Relaxed structures from a DFT study of the reaction N-H* + HfCl4 → N-HfCl3* + HCl (first ligand exchange) on α-cristobalite SiO2(101) with 4.9 NH2 per nm²

They can include metastable forms and reference structures, such as a clean host or a free molecule. Learned potentials proposed many of the starting structures, and made any amorphous part.

A slab (H24N8O56Si32), relaxed in r2SCAN+rVV10 with the first 40 atoms held:
120
Lattice="12.8567 0 0 -2.0524 12.6918 0 0 0 25" pbc="T T F"
H 7.08 2.814 6
H 3.353 5.987 6
H -0.375 9.16 6
H 8.755 12.333 6
H 1.73 0.184 6.474
H 10.859 3.357 6.474
H 7.132 6.53 6.474
H 3.405 9.703 6.474
O 5.86 1.102 7.332
O 2.133 4.275 7.332
O 11.262 7.448 7.332
O 7.535 10.621 7.332
Si 6.589 2.542 7.355
Si 2.862 5.715 7.355
Si -0.866 8.888 7.355
Si 8.264 12.061 7.355
Si 2.254 0.295 7.843
O 9.267 0.518 7.774
Si 11.383 3.467 7.843
O 5.539 3.691 7.774
Si 7.656 6.64 7.843
O 1.812 6.864 7.774
Si 3.929 9.813 7.843
O 10.941 10.037 7.774
O 0 2.816 7.898
O 9.129 5.989 7.898
O 5.402 9.162 7.898
O 1.675 12.335 7.898
Si 5.232 0.017 8.345
O 2.383 1.84 8.29
Si 1.505 3.19 8.345
O 11.512 5.013 8.29
Si 10.634 6.363 8.345
O 7.785 8.186 8.29
Si 6.907 9.536 8.345
O 4.058 11.358 8.29
O 7.806 2.577 8.414
O 4.078 5.75 8.414
O 0.351 8.923 8.414
O 9.481 12.096 8.414
Si 9.103 1.72 8.851
O 10.408 2.673 8.866
Si 5.376 4.892 8.852
O 6.681 5.845 8.865
Si 1.648 8.065 8.852
O 2.953 9.019 8.865
Si 10.778 11.238 8.851
O -0.774 12.192 8.865
O 5.266 0.654 9.824
O 1.539 3.827 9.824
O 10.668 7 9.824
O 6.941 10.172 9.824
O 8.9 1.155 10.352
O 5.172 4.328 10.353
O 1.444 7.5 10.352
O 10.574 10.673 10.352
Si 4.662 0.425 11.297
O 0.157 2.179 11.328
Si 0.935 3.597 11.297
O 9.287 5.351 11.328
Si 10.064 6.77 11.297
O 5.558 8.524 11.328
Si 6.336 9.943 11.297
O 1.831 11.698 11.329
O 3.641 1.627 11.638
O -0.088 4.798 11.638
O 9.042 7.971 11.638
O 5.314 11.144 11.638
Si 9.463 1.326 11.859
Si 5.736 4.499 11.86
Si 2.008 7.671 11.859
Si -1.719 10.845 11.859
O 10.937 0.683 11.983
O 7.209 3.856 11.983
O 3.482 7.028 11.983
O -0.245 10.202 11.983
O 9.572 2.878 12.301
O 5.845 6.052 12.3
O 2.118 9.224 12.299
O -1.609 12.398 12.3
O 5.86 0.447 12.381
Si 12.457 1.088 12.387
O 2.132 3.62 12.382
Si 8.73 4.26 12.387
O 11.262 6.793 12.381
Si 5.002 7.433 12.387
O 7.533 9.965 12.382
Si 1.275 10.605 12.387
Si 3.438 2.752 12.794
Si -0.289 5.924 12.793
Si 8.84 9.097 12.793
Si 5.113 12.27 12.793
O 8.471 0.537 12.87
O 4.744 3.711 12.872
O 1.017 6.883 12.871
O 10.145 10.056 12.87
N -0.185 1.747 13.948
N 8.945 4.92 13.948
N 5.218 8.093 13.947
N 1.491 11.263 13.949
H -0.371 2.739 14.07
H 8.759 5.912 14.07
H 5.029 9.085 14.072
H 1.298 12.253 14.074
N 3.184 2.008 14.307
N -0.542 5.179 14.307
N 8.589 8.353 14.308
N 4.861 11.526 14.307
H 2.21 1.913 14.575
H 11.34 5.081 14.571
H 7.615 8.258 14.575
H 3.886 11.428 14.573
H 12.304 1.23 14.734
H 8.578 4.403 14.734
H 4.86 7.572 14.735
H 1.13 10.741 14.734
H 3.758 2.282 15.088
H 0.026 5.461 15.089
H 9.16 8.637 15.087
H 5.43 11.81 15.088

A slab (Cl4H24HfN8O56Si32), relaxed in r2SCAN+rVV10 with the first 40 atoms held:
125
Lattice="12.8567 0 0 -2.0524 12.6918 0 0 0 25" pbc="T T F"
H 7.08 2.814 6
H 3.353 5.987 6
H -0.375 9.16 6
H 8.755 12.333 6
H 1.73 0.184 6.474
H 10.859 3.357 6.474
H 7.132 6.53 6.474
H 3.405 9.703 6.474
O 5.86 1.102 7.332
O 2.133 4.275 7.332
O 11.262 7.448 7.332
O 7.535 10.621 7.332
Si 6.589 2.542 7.355
Si 2.862 5.715 7.355
Si -0.866 8.888 7.355
Si 8.264 12.061 7.355
Si 2.254 0.295 7.843
O 9.267 0.518 7.774
Si 11.383 3.467 7.843
O 5.539 3.691 7.774
Si 7.656 6.64 7.843
O 1.812 6.864 7.774
Si 3.929 9.813 7.843
O 10.941 10.037 7.774
O 0 2.816 7.898
O 9.129 5.989 7.898
O 5.402 9.162 7.898
O 1.675 12.335 7.898
Si 5.232 0.017 8.345
O 2.383 1.84 8.29
Si 1.505 3.19 8.345
O 11.512 5.013 8.29
Si 10.634 6.363 8.345
O 7.785 8.186 8.29
Si 6.907 9.536 8.345
O 4.058 11.358 8.29
O 7.806 2.577 8.414
O 4.078 5.75 8.414
O 0.351 8.923 8.414
O 9.481 12.096 8.414
Si 5.377 4.893 8.848
Si 10.775 11.238 8.847
Si 9.106 1.719 8.855
O 10.408 2.677 8.864
O 6.682 5.846 8.865
Si 1.647 8.065 8.854
O 2.954 9.015 8.868
O -0.775 12.189 8.864
O 5.258 0.648 9.831
O 1.554 3.829 9.826
O 10.666 7.013 9.816
O 6.945 10.165 9.827
O 5.171 4.316 10.338
O 10.534 10.657 10.329
O 8.937 1.158 10.362
O 1.441 7.51 10.372
Si 4.658 0.387 11.304
O 0.203 2.134 11.295
Si 0.974 3.549 11.298
O 9.278 5.367 11.313
Si 10.036 6.79 11.277
O 5.541 8.538 11.333
Si 6.337 9.947 11.302
O 1.808 11.673 11.291
O 9.043 7.995 11.639
O 5.333 11.166 11.628
O 3.639 1.574 11.698
O -0.045 4.765 11.66
Si 5.739 4.502 11.841
Si -1.73 10.827 11.823
Si 9.465 1.347 11.882
Si 2.043 7.714 11.86
O -0.262 10.159 11.881
O 7.214 3.862 11.969
O 3.487 7.04 12
O 10.942 0.72 12.072
O -1.575 12.388 12.225
O 9.574 2.904 12.304
O 5.857 6.058 12.257
O 11.27 6.797 12.336
O 2.126 9.253 12.317
O 5.841 0.407 12.402
Si 12.487 1.073 12.386
O 2.145 3.596 12.401
Si 8.725 4.281 12.386
Si 5.023 7.435 12.402
O 7.521 9.964 12.398
Si 1.224 10.603 12.361
Si -0.29 5.948 12.706
Si 3.459 2.735 12.814
O 4.744 3.717 12.837
Si 8.835 9.11 12.816
Si 5.118 12.264 12.808
O 8.458 0.56 12.872
O 1.018 6.927 12.909
O 10.132 10.08 12.852
N -0.186 1.782 13.935
N 8.953 4.966 13.933
N 1.328 11.275 13.924
H 8.713 5.949 14.049
N 5.26 8.06 13.964
H 5.034 9.042 14.101
H 0.723 12.07 14.095
H 0.775 1.79 14.271
N 3.161 1.991 14.326
N 8.589 8.362 14.315
N 4.882 11.527 14.317
H -0.144 4.381 14.438
N -0.447 5.354 14.353
H 3.832 1.275 14.581
H 11.431 5.384 14.646
H 7.633 8.286 14.638
H 3.934 11.41 14.648
H 12.072 1.418 14.664
H 8.631 4.443 14.735
H 4.866 7.528 14.73
H 1.242 10.618 14.691
H 3.062 2.633 15.103
Cl 2.691 5.265 15.13
Cl -0.87 8.379 15.09
H 9.26 8.47 15.059
H 5.539 11.645 15.07
Hf 0.94 6.864 15.48
Cl 2.476 8.643 15.807
Cl 0.335 6.181 17.609

A slab (Cl4H24HfN8O56Si32), relaxed in r2SCAN+rVV10 with the first 40 atoms held:
125
Lattice="12.8567 0 0 -2.0524 12.6918 0 0 0 25" pbc="T T F"
H 7.08 2.814 6
H 3.353 5.987 6
H -0.375 9.16 6
H 8.755 12.333 6
H 1.73 0.184 6.474
H 10.859 3.357 6.474
H 7.132 6.53 6.474
H 3.405 9.703 6.474
O 5.86 1.102 7.332
O 2.133 4.275 7.332
O 11.262 7.448 7.332
O 7.535 10.621 7.332
Si 6.589 2.542 7.355
Si 2.862 5.715 7.355
Si -0.866 8.888 7.355
Si 8.264 12.061 7.355
Si 2.254 0.295 7.843
O 9.267 0.518 7.774
Si 11.383 3.467 7.843
O 5.539 3.691 7.774
Si 7.656 6.64 7.843
O 1.812 6.864 7.774
Si 3.929 9.813 7.843
O 10.941 10.037 7.774
O 0 2.816 7.898
O 9.129 5.989 7.898
O 5.402 9.162 7.898
O 1.675 12.335 7.898
Si 5.232 0.017 8.345
O 2.383 1.84 8.29
Si 1.505 3.19 8.345
O 11.512 5.013 8.29
Si 10.634 6.363 8.345
O 7.785 8.186 8.29
Si 6.907 9.536 8.345
O 4.058 11.358 8.29
O 7.806 2.577 8.414
O 4.078 5.75 8.414
O 0.351 8.923 8.414
O 9.481 12.096 8.414
Si 5.379 4.896 8.847
Si 9.107 1.721 8.854
O 10.409 2.677 8.864
O 6.682 5.849 8.863
Si 1.646 8.065 8.853
O 2.952 9.017 8.866
Si 10.775 11.236 8.851
O -0.773 12.186 8.865
O 5.232 0.621 9.845
O 1.573 3.821 9.827
O 10.689 7 9.823
O 6.915 10.169 9.825
O 5.203 4.333 10.35
O 1.422 7.492 10.348
O 10.529 10.655 10.336
O 8.925 1.187 10.368
O 0.214 2.07 11.222
Si 4.633 0.388 11.324
Si 0.919 3.522 11.264
O 9.185 5.396 11.26
Si 10.025 6.784 11.267
O 5.447 8.59 11.339
Si 6.29 9.974 11.296
O 1.796 11.665 11.378
O -0.167 4.684 11.57
O 9.058 8.017 11.597
O 5.32 11.219 11.63
O 3.624 1.6 11.69
Si 11.092 10.813 11.845
Si 9.447 1.402 11.889
Si 5.689 4.563 11.874
Si 1.948 7.629 11.872
O -0.297 10.151 11.927
O 3.426 7.005 12.009
O 10.918 0.774 12.08
O 7.154 3.919 12.119
O 9.555 2.979 12.268
O 5.814 6.12 12.28
O 2.043 9.171 12.35
O -1.618 12.37 12.254
O 5.816 0.444 12.421
Si 12.478 1.073 12.366
O 2.057 3.589 12.418
Si 8.694 4.334 12.37
O 11.185 6.67 12.392
Si 4.933 7.481 12.404
O 7.486 9.962 12.376
Si 1.201 10.555 12.404
Si -0.351 5.809 12.718
Si 3.4 2.76 12.797
O 4.645 3.797 12.835
O 0.933 6.784 12.825
Si 8.79 9.097 12.794
Si 5.108 12.315 12.814
O 8.426 0.634 12.874
O 10.094 10.06 12.87
N -0.162 1.827 13.884
N 8.895 5.125 13.943
H 8.669 6.134 13.876
H -0.415 3.878 14.021
N 5.134 8.135 13.957
N 1.333 11.183 13.987
H 4.978 9.129 14.098
N -0.56 4.888 14.208
N 8.448 8.291 14.242
H 0.86 12.065 14.152
H 0.763 1.714 14.289
N 3.145 2.017 14.321
N 4.896 11.559 14.323
H 3.91 1.428 14.629
H 11.982 1.668 14.588
H 8.179 4.752 14.569
H 7.485 8.323 14.555
H 3.939 11.457 14.637
H 1.102 10.546 14.739
H 4.848 7.609 14.769
H 0.164 5.152 14.875
H 9.111 8.264 15.004
H 2.909 2.637 15.086
H 5.507 11.804 15.086
Cl 9.967 2.709 15.516
Cl 11.253 7.365 15.563
Hf 10.528 5.054 15.768
Cl 8.63 5.653 17.052
Cl -0.717 4.544 17.414

A slab (Cl4H24HfN8O56Si32), relaxed in r2SCAN+rVV10 with the first 40 atoms held:
125
Lattice="12.8567 0 0 -2.0524 12.6918 0 0 0 25" pbc="T T F"
H 7.08 2.814 6
H 3.353 5.987 6
H -0.375 9.16 6
H 8.755 12.333 6
H 1.73 0.184 6.474
H 10.859 3.357 6.474
H 7.132 6.53 6.474
H 3.405 9.703 6.474
O 5.86 1.102 7.332
O 2.133 4.275 7.332
O 11.262 7.448 7.332
O 7.535 10.621 7.332
Si 6.589 2.542 7.355
Si 2.862 5.715 7.355
Si -0.866 8.888 7.355
Si 8.264 12.061 7.355
Si 2.254 0.295 7.843
O 9.267 0.518 7.774
Si 11.383 3.467 7.843
O 5.539 3.691 7.774
Si 7.656 6.64 7.843
O 1.812 6.864 7.774
Si 3.929 9.813 7.843
O 10.941 10.037 7.774
O 0 2.816 7.898
O 9.129 5.989 7.898
O 5.402 9.162 7.898
O 1.675 12.335 7.898
Si 5.232 0.017 8.345
O 2.383 1.84 8.29
Si 1.505 3.19 8.345
O 11.512 5.013 8.29
Si 10.634 6.363 8.345
O 7.785 8.186 8.29
Si 6.907 9.536 8.345
O 4.058 11.358 8.29
O 7.806 2.577 8.414
O 4.078 5.75 8.414
O 0.351 8.923 8.414
O 9.481 12.096 8.414
Si 10.777 11.237 8.85
Si 9.106 1.721 8.853
O 10.408 2.678 8.864
Si 5.375 4.89 8.851
O 6.68 5.845 8.864
Si 1.647 8.064 8.852
O 2.953 9.015 8.868
O -0.774 12.191 8.863
O 5.27 0.656 9.829
O 1.536 3.853 9.811
O 10.666 7.011 9.818
O 6.935 10.169 9.828
O 5.164 4.3 10.337
O 10.567 10.654 10.338
O 8.93 1.161 10.359
O 1.444 7.494 10.364
Si 4.644 0.396 11.292
O 0.17 2.182 11.292
Si 0.962 3.586 11.287
O 9.24 5.401 11.322
Si 10.024 6.811 11.276
O 5.546 8.522 11.326
Si 6.325 9.939 11.3
O 1.818 11.669 11.26
O 9.048 8.037 11.619
O 5.299 11.142 11.64
O 3.614 1.576 11.671
O -0.048 4.807 11.659
Si 5.717 4.481 11.849
Si 2.042 7.731 11.849
Si -1.748 10.871 11.848
Si 9.446 1.375 11.879
O 7.198 3.855 11.98
O 3.481 7.056 12.027
O -0.285 10.2 11.997
O 10.916 0.746 12.09
O 5.836 6.038 12.249
O -1.608 12.437 12.204
O 9.563 2.933 12.287
O 11.251 6.82 12.344
O 2.121 9.279 12.255
O 5.804 0.37 12.42
Si 12.462 1.12 12.388
O 2.16 3.635 12.352
Si 8.703 4.301 12.39
Si 5.026 7.426 12.402
O 7.496 9.963 12.408
Si 1.226 10.637 12.357
Si -0.299 5.982 12.71
Si 3.431 2.725 12.806
Si 8.826 9.129 12.813
Si 5.114 12.262 12.802
O 8.414 0.601 12.859
O 4.728 3.694 12.853
O 1.008 6.968 12.908
O 10.096 10.132 12.863
N -0.205 1.841 13.928
N 8.937 4.978 13.937
N 1.297 11.381 13.892
N 5.31 8.039 13.961
H 8.706 5.962 14.061
H 5.233 9.04 14.096
H 0.767 1.916 14.231
H 2.204 11.733 14.171
H 3.131 0.956 14.331
N 3.087 1.966 14.279
N 8.611 8.352 14.303
N 5.004 11.524 14.329
N -0.438 5.405 14.363
H -0.134 4.434 14.458
H 7.66 8.251 14.636
H 4.207 10.979 14.619
H 12.105 1.443 14.68
H 8.63 4.451 14.742
H 11.445 5.439 14.669
H 4.863 7.564 14.734
H 0.905 10.844 14.657
H 9.283 8.483 15.043
Cl 2.717 5.309 15.085
Cl -0.819 8.464 15.073
H 5.492 11.911 15.12
H 3.249 2.42 15.163
Hf 0.988 6.924 15.435
Cl 2.535 8.705 15.751
Cl 0.386 6.258 17.572

A slab (Cl4H24HfN8O56Si32), relaxed in r2SCAN+rVV10 with the first 40 atoms held:
125
Lattice="12.8567 0 0 -2.0524 12.6918 0 0 0 25" pbc="T T F"
H 7.08 2.814 6
H 3.353 5.987 6
H -0.375 9.16 6
H 8.755 12.333 6
H 1.73 0.184 6.474
H 10.859 3.357 6.474
H 7.132 6.53 6.474
H 3.405 9.703 6.474
O 5.86 1.102 7.332
O 2.133 4.275 7.332
O 11.262 7.448 7.332
O 7.535 10.621 7.332
Si 6.589 2.542 7.355
Si 2.862 5.715 7.355
Si -0.866 8.888 7.355
Si 8.264 12.061 7.355
Si 2.254 0.294 7.843
O 9.266 0.518 7.774
Si 11.383 3.467 7.843
O 5.539 3.691 7.774
Si 7.656 6.64 7.843
O 1.812 6.864 7.774
Si 3.929 9.813 7.843
O 10.942 10.037 7.774
O 0 2.816 7.898
O 9.129 5.989 7.898
O 5.402 9.162 7.898
O 1.675 12.335 7.898
Si 5.232 0.017 8.345
O 2.383 1.84 8.29
Si 1.505 3.19 8.345
O 11.512 5.013 8.29
Si 10.634 6.363 8.345
O 7.785 8.186 8.29
Si 6.907 9.536 8.345
O 4.058 11.358 8.29
O 7.806 2.577 8.414
O 4.078 5.75 8.414
O 0.351 8.923 8.414
O 9.48 12.096 8.414
Si 5.378 4.893 8.848
Si 10.775 11.238 8.847
Si 9.106 1.719 8.855
O 10.408 2.677 8.864
O 6.681 5.847 8.864
Si 1.647 8.066 8.854
O 2.954 9.014 8.868
O -0.775 12.189 8.864
O 5.258 0.647 9.831
O 1.555 3.829 9.826
O 10.665 7.014 9.816
O 6.944 10.165 9.827
O 5.176 4.316 10.339
O 10.535 10.658 10.33
O 8.936 1.158 10.362
O 1.439 7.51 10.372
Si 4.658 0.389 11.304
O 0.2 2.135 11.291
Si 0.971 3.549 11.296
O 9.27 5.371 11.312
Si 10.033 6.792 11.276
O 5.539 8.542 11.335
Si 6.336 9.95 11.302
O 1.809 11.674 11.296
O 9.043 8 11.637
O 5.333 11.171 11.627
O 3.639 1.577 11.696
O -0.048 4.765 11.656
Si 5.739 4.506 11.844
Si -1.73 10.83 11.825
Si 9.465 1.349 11.881
Si 2.041 7.713 11.86
O -0.262 10.162 11.885
O 7.213 3.865 11.981
O 3.486 7.04 11.997
O 10.941 0.72 12.073
O -1.576 12.391 12.226
O 9.575 2.908 12.298
O 5.857 6.062 12.259
O 11.268 6.798 12.334
O 2.125 9.252 12.318
O 5.842 0.412 12.402
Si 12.486 1.075 12.385
O 2.14 3.594 12.402
Si 8.726 4.284 12.388
Si 5.02 7.438 12.403
O 7.52 9.966 12.399
Si 1.225 10.604 12.364
Si -0.292 5.947 12.704
Si 3.456 2.737 12.813
O 4.738 3.723 12.836
Si 8.834 9.113 12.815
Si 5.118 12.268 12.809
O 8.457 0.565 12.874
O 1.016 6.925 12.907
O 10.131 10.083 12.853
N -0.189 1.786 13.933
N 8.969 4.966 13.934
N 1.332 11.273 13.928
N 5.252 8.062 13.965
H 8.716 5.944 14.061
H 5.023 9.043 14.104
H 0.729 12.07 14.1
H 0.772 1.794 14.271
N 3.162 1.988 14.324
N -0.454 5.352 14.349
N 8.588 8.364 14.314
N 4.881 11.529 14.316
H -0.149 4.38 14.434
H 3.834 1.272 14.574
H 11.421 5.378 14.632
H 7.632 8.294 14.639
H 3.932 11.417 14.648
H 12.068 1.424 14.662
H 8.671 4.433 14.739
H 4.862 7.528 14.731
H 1.244 10.615 14.694
H 3.064 2.627 15.104
Cl 2.681 5.26 15.128
Cl -0.874 8.379 15.088
H 9.26 8.472 15.058
H 5.538 11.645 15.069
Hf 0.93 6.857 15.481
Cl 2.468 8.634 15.822
Cl 0.307 6.164 17.602

A slab (H24N8O56Si32), relaxed in r2SCAN+rVV10 with the first 40 atoms held:
120
Lattice="12.8567 0 0 -2.0524 12.6918 0 0 0 25" pbc="T T F"
H 7.08 2.814 6
H 3.353 5.987 6
H -0.375 9.16 6
H 8.755 12.333 6
H 1.73 0.184 6.474
H 10.859 3.357 6.474
H 7.132 6.53 6.474
H 3.405 9.703 6.474
O 5.86 1.102 7.332
O 2.133 4.275 7.332
O 11.262 7.448 7.332
O 7.535 10.621 7.332
Si 6.589 2.542 7.355
Si 2.862 5.715 7.355
Si -0.866 8.888 7.355
Si 8.264 12.061 7.355
Si 2.254 0.294 7.843
O 9.266 0.518 7.774
Si 11.383 3.467 7.843
O 5.539 3.691 7.774
Si 7.656 6.64 7.843
O 1.812 6.864 7.774
Si 3.929 9.813 7.843
O 10.942 10.037 7.774
O 0 2.816 7.898
O 9.129 5.989 7.898
O 5.402 9.162 7.898
O 1.675 12.335 7.898
Si 5.232 0.017 8.345
O 2.383 1.84 8.29
Si 1.505 3.19 8.345
O 11.512 5.013 8.29
Si 10.634 6.363 8.345
O 7.785 8.186 8.29
Si 6.907 9.536 8.345
O 4.058 11.358 8.29
O 7.806 2.577 8.414
O 4.078 5.75 8.414
O 0.351 8.923 8.414
O 9.48 12.096 8.414
Si 5.376 4.895 8.845
Si 10.775 11.236 8.845
Si 9.106 1.719 8.855
O 10.409 2.674 8.865
O 6.681 5.846 8.865
Si 1.648 8.065 8.852
O 2.953 9.02 8.865
O -0.774 12.188 8.866
O 5.252 0.642 9.836
O 1.555 3.812 9.834
O 10.67 7 9.823
O 6.945 10.172 9.825
O 5.162 4.326 10.338
O 1.446 7.498 10.349
O 10.54 10.64 10.326
O 8.93 1.158 10.363
Si 4.661 0.388 11.311
O 0.208 2.142 11.325
Si 0.939 3.585 11.306
O 9.291 5.367 11.341
Si 10.071 6.785 11.301
O 5.545 8.537 11.326
Si 6.341 9.944 11.297
O 1.83 11.664 11.331
O -0.078 4.786 11.638
O 9.048 7.989 11.631
O 5.328 11.155 11.636
O 3.641 1.576 11.708
Si 5.738 4.515 11.836
Si -1.719 10.818 11.815
Si 9.468 1.346 11.88
O 7.205 3.859 11.95
Si 2.005 7.642 11.861
O -0.252 10.151 11.899
O 3.485 7.009 11.973
O 10.942 0.714 12.06
O -1.569 12.38 12.2
O 9.558 2.897 12.316
O 5.862 6.066 12.273
O 2.123 9.197 12.316
O 5.85 0.419 12.406
Si 12.488 1.061 12.385
O 2.127 3.619 12.416
Si 8.713 4.278 12.39
O 11.272 6.827 12.379
Si 4.999 7.434 12.378
O 7.53 9.964 12.391
Si 1.249 10.555 12.361
Si 3.443 2.758 12.795
O 4.73 3.741 12.838
Si -0.312 5.909 12.801
Si 8.846 9.105 12.795
Si 5.124 12.265 12.802
O 8.468 0.548 12.877
O 1.013 6.852 12.858
O 10.151 10.069 12.859
N 8.875 4.946 13.949
N 5.206 8.085 13.943
N 1.366 11.206 13.945
N -0.205 1.693 13.964
H 8.686 5.937 14.066
H 5.01 9.074 14.068
H 0.853 12.069 14.091
H 0.746 1.705 14.32
N 3.162 2.032 14.329
N -0.658 5.229 14.316
N 8.597 8.367 14.307
N 4.875 11.523 14.316
H -0.224 4.332 14.499
H 11.197 5.118 14.453
H 3.907 1.414 14.63
H 7.634 8.288 14.611
H 3.914 11.446 14.623
H 12.026 1.332 14.67
H 8.526 4.427 14.742
H 4.839 7.561 14.725
H 1.137 10.565 14.694
H 2.975 2.68 15.084
H 9.231 8.535 15.07
H 5.502 11.712 15.081

A slab (Cl3H23HfN8O56Si32), relaxed in r2SCAN+rVV10 with the first 40 atoms held:
123
Lattice="12.8567 0 0 -2.0524 12.6918 0 0 0 25" pbc="T T F"
H 7.08 2.814 6
H 3.353 5.987 6
H -0.375 9.16 6
H 8.755 12.333 6
H 1.73 0.184 6.474
H 10.859 3.357 6.474
H 7.132 6.53 6.474
H 3.405 9.703 6.474
O 5.86 1.102 7.332
O 2.133 4.275 7.332
O 11.262 7.448 7.332
O 7.535 10.621 7.332
Si 6.589 2.542 7.355
Si 2.862 5.715 7.355
Si -0.866 8.888 7.355
Si 8.264 12.061 7.355
Si 2.254 0.295 7.843
O 9.267 0.518 7.774
Si 11.383 3.467 7.843
O 5.539 3.691 7.774
Si 7.656 6.64 7.843
O 1.812 6.864 7.774
Si 3.929 9.813 7.843
O 10.941 10.037 7.774
O 0 2.816 7.898
O 9.129 5.989 7.898
O 5.402 9.162 7.898
O 1.675 12.335 7.898
Si 5.232 0.017 8.345
O 2.383 1.84 8.29
Si 1.505 3.19 8.345
O 11.512 5.013 8.29
Si 10.634 6.363 8.345
O 7.785 8.186 8.29
Si 6.907 9.536 8.345
O 4.058 11.358 8.29
O 7.806 2.577 8.414
O 4.078 5.75 8.414
O 0.351 8.923 8.414
O 9.481 12.096 8.414
Si 5.379 4.893 8.848
Si 10.777 11.24 8.844
Si 9.104 1.718 8.852
O 10.409 2.672 8.864
O 6.68 5.849 8.863
Si 1.65 8.066 8.851
O 2.952 9.021 8.864
O -0.773 12.19 8.865
O 5.24 0.635 9.839
O 1.521 3.822 9.835
O 10.699 7.006 9.819
O 6.936 10.145 9.84
O 8.906 1.136 10.345
O 5.197 4.306 10.339
O 10.537 10.665 10.329
O 1.458 7.497 10.352
O 9.264 5.304 11.21
Si 10.005 6.73 11.237
Si 4.653 0.399 11.321
O 0.212 2.103 11.309
Si 0.917 3.556 11.305
O 5.466 8.564 11.345
Si 6.317 9.938 11.314
O 1.811 11.681 11.361
O 8.976 7.928 11.555
O 3.64 1.599 11.704
O -0.153 4.724 11.666
O 5.353 11.182 11.657
Si -1.732 10.824 11.826
Si 9.456 1.348 11.854
Si 5.735 4.518 11.851
Si 1.987 7.663 11.873
O -0.267 10.161 11.895
O 10.922 0.688 12.016
O 7.197 3.868 12.048
O 3.449 7.014 12.053
O 9.588 2.908 12.228
O 5.847 6.081 12.234
O 2.096 9.211 12.326
O -1.607 12.371 12.276
O 5.845 0.429 12.409
Si 12.448 1.059 12.389
O 2.099 3.625 12.411
Si 8.736 4.284 12.368
O 11.148 6.746 12.394
Si 4.983 7.437 12.409
O 7.516 9.902 12.412
Si 1.224 10.573 12.389
Si -0.355 5.912 12.746
Si 8.85 9.041 12.721
Si 3.423 2.77 12.801
O 4.696 3.77 12.837
O 0.931 6.874 12.825
O 10.123 10.023 12.815
Si 5.125 12.291 12.823
O 8.457 0.591 12.879
N 12.53 1.787 13.933
N 8.951 5.011 13.885
N 5.286 8.045 13.964
N 1.328 11.198 13.976
H 0.826 12.065 14.135
N 8.742 8.179 14.232
H 5.097 9.02 14.17
H 0.601 1.835 14.341
N 3.13 2.045 14.326
H 11.986 4.223 14.275
N -0.762 5.239 14.295
N 4.896 11.557 14.339
H 7.783 7.844 14.359
H 3.864 1.424 14.645
H 11.871 1.474 14.633
H 8.32 4.565 14.558
H 3.939 11.44 14.648
H 1.087 10.549 14.716
H 5.142 7.467 14.779
H 8.919 8.797 15.022
H 2.916 2.681 15.083
H -0.12 5.455 15.05
H 5.506 11.79 15.105
Hf 10.017 6.218 15.173
Cl -1.25 8.032 15.478
Cl 8.211 6.657 16.715
Cl 10.705 4.61 16.826

A slab (Cl3H23HfN8O56Si32), relaxed in r2SCAN+rVV10 with the first 40 atoms held:
123
Lattice="12.8567 0 0 -2.0524 12.6918 0 0 0 25" pbc="T T F"
H 7.08 2.814 6
H 3.353 5.987 6
H -0.375 9.16 6
H 8.755 12.333 6
H 1.73 0.184 6.474
H 10.859 3.357 6.474
H 7.132 6.53 6.474
H 3.405 9.703 6.474
O 5.86 1.102 7.332
O 2.133 4.275 7.332
O 11.262 7.448 7.332
O 7.535 10.621 7.332
Si 6.589 2.542 7.355
Si 2.862 5.715 7.355
Si -0.866 8.888 7.355
Si 8.264 12.061 7.355
Si 2.254 0.295 7.843
O 9.267 0.518 7.774
Si 11.383 3.467 7.843
O 5.539 3.691 7.774
Si 7.656 6.64 7.843
O 1.812 6.864 7.774
Si 3.929 9.813 7.843
O 10.941 10.037 7.774
O 0 2.816 7.898
O 9.129 5.989 7.898
O 5.402 9.162 7.898
O 1.675 12.335 7.898
Si 5.232 0.017 8.345
O 2.383 1.84 8.29
Si 1.505 3.19 8.345
O 11.512 5.013 8.29
Si 10.634 6.363 8.345
O 7.785 8.186 8.29
Si 6.907 9.536 8.345
O 4.058 11.358 8.29
O 7.806 2.577 8.414
O 4.078 5.75 8.414
O 0.351 8.923 8.414
O 9.481 12.096 8.414
Si 9.099 1.719 8.848
Si 1.651 8.068 8.848
Si 10.779 11.241 8.847
O 10.409 2.668 8.865
Si 5.38 4.891 8.853
O 6.681 5.849 8.864
O 2.954 9.021 8.864
O -0.774 12.194 8.865
O 5.26 0.648 9.827
O 1.49 3.805 9.844
O 10.709 7.005 9.82
O 6.94 10.149 9.838
O 8.855 1.148 10.337
O 5.207 4.307 10.348
O 1.464 7.496 10.347
O 10.572 10.671 10.342
O 9.313 5.282 11.222
Si 10.024 6.725 11.242
Si 4.661 0.43 11.306
Si 0.911 3.558 11.329
O 5.496 8.542 11.339
Si 6.323 9.931 11.312
O 1.808 11.717 11.344
O 0.133 2.144 11.375
O 3.656 1.645 11.648
O 8.977 7.909 11.555
O -0.127 4.749 11.722
O 5.343 11.162 11.656
Si 9.445 1.318 11.831
Si -1.713 10.821 11.847
O 10.908 0.639 11.894
Si 5.757 4.501 11.861
Si 2.011 7.696 11.858
O 7.232 3.867 12.041
O 3.462 7.023 12.043
O -0.242 10.179 11.956
O 9.613 2.871 12.253
O 5.851 6.063 12.255
O 2.134 9.247 12.28
O -1.612 12.369 12.315
O 5.858 0.442 12.39
Si 12.4 1.023 12.391
O 2.115 3.605 12.404
Si 8.772 4.263 12.372
O 11.163 6.77 12.404
Si 4.998 7.428 12.409
O 7.527 9.903 12.403
Si 1.265 10.612 12.395
Si 8.852 9.031 12.715
Si 3.445 2.765 12.807
Si -0.324 5.966 12.765
O 0.947 6.942 12.829
O 10.132 10.004 12.815
Si 5.118 12.28 12.816
O 8.466 0.563 12.874
O 4.744 3.731 12.861
N 9.003 4.988 13.89
N 12.457 1.605 14.003
N 5.298 8.045 13.962
N 1.446 11.246 13.964
H 1.241 12.23 14.106
N 8.725 8.163 14.224
H 5.104 9.022 14.16
N 3.193 2.046 14.33
H 11.647 2.117 14.329
H 7.763 7.825 14.326
N 4.879 11.543 14.329
H 12.136 4.352 14.43
N -0.691 5.364 14.355
H 8.442 4.481 14.581
H 3.914 11.41 14.606
H 12.694 0.916 14.704
H 2.266 2.132 14.723
H 1.101 10.7 14.741
H 5.132 7.474 14.777
H 3.897 2.15 15.044
H 8.876 8.782 15.017
H -0.061 5.69 15.082
H 5.453 11.814 15.111
Hf 10.018 6.24 15.18
Cl -1.309 8.099 15.532
Cl 8.24 6.67 16.744
Cl 10.686 4.559 16.78
